Relaxed surfaces of BiRh3S6 (P-31c)

Miller indices refer to the conventional cell with roughly a = 6.1 Å, c = 12.8 Å. A slab's termination, or an adsorbate's site, needn't be the most stable one. Unless it was free, the lattice is the bulk crystal's, which may come from another functional.

A (0001) slab (4 Bi, 12 Rh and 24 S atoms), relaxed in r2SCAN+rVV10:
40
Lattice="6.1353 0 0 0 10.6267 0 0 0 27.2021" pbc="T T F"
Bi 6.088 7.08 7.62
S 2.056 7.055 9.146
S 2.039 0.075 9.178
S 5.111 1.739 9.192
S 2.094 3.502 9.192
S 5.093 5.313 9.221
S 5.14 8.892 9.194
Rh 0.047 3.512 10.343
Rh 3.024 8.893 10.307
Rh 0.052 0.035 10.433
Rh 3.092 1.767 10.447
Rh 3.012 5.272 10.42
Rh 0.012 7.092 10.533
S 0.988 1.791 11.619
S 4.099 3.569 11.619
S 4.077 7.099 11.648
S 1.087 8.876 11.643
S 4.081 10.569 11.605
S 1.045 5.296 11.662
Bi 6.035 3.537 13.62
Bi 3.168 8.85 13.582
S 2.023 10.609 15.54
S 5.126 1.786 15.554
S 1.981 3.563 15.559
S 5.122 5.255 15.597
S 2.08 7.104 15.583
S 5.104 8.882 15.583
Rh 3.056 1.779 16.669
Rh 3.016 5.348 16.769
Rh 6.111 7.08 16.755
Rh 0.056 10.585 16.783
Rh 0.044 3.58 16.895
Rh 3.021 8.826 16.859
S 4.11 -0.001 17.981
S 4.063 3.579 18.008
S 1.029 5.389 18.024
S 4.092 7.052 18.01
S 0.974 8.816 18.01
S 1.012 1.741 18.057
Bi 3.115 1.767 19.582

A (0001) slab (2 Bi, 6 Rh and 12 S atoms), relaxed in r2SCAN+rVV10 with the first 7 atoms held:
20
Lattice="6.1353 0 0 -3.0677 5.3133 0 0 0 25.2277" pbc="T T F"
Bi 3.068 1.771 11.627
S 2.038 0.051 13.601
S 5.072 1.739 13.601
S 2.093 3.523 13.601
Rh 0 3.542 14.717
Rh 0 0 14.812
Rh 3.068 1.771 14.907
S -0.979 1.77 7.386
S 2.024 3.58 7.386
S -1.045 5.276 7.386
Rh 3.068 1.771 8.461
Rh 0 0 8.59
Rh 0 3.542 8.587
S 4.088 0.004 9.825
S 1.028 1.771 9.825
S 4.088 3.538 9.825
S 1.006 1.752 16.078
S -2.054 3.566 16.078
S 1.047 5.309 16.078
Bi 0 3.542 17.697
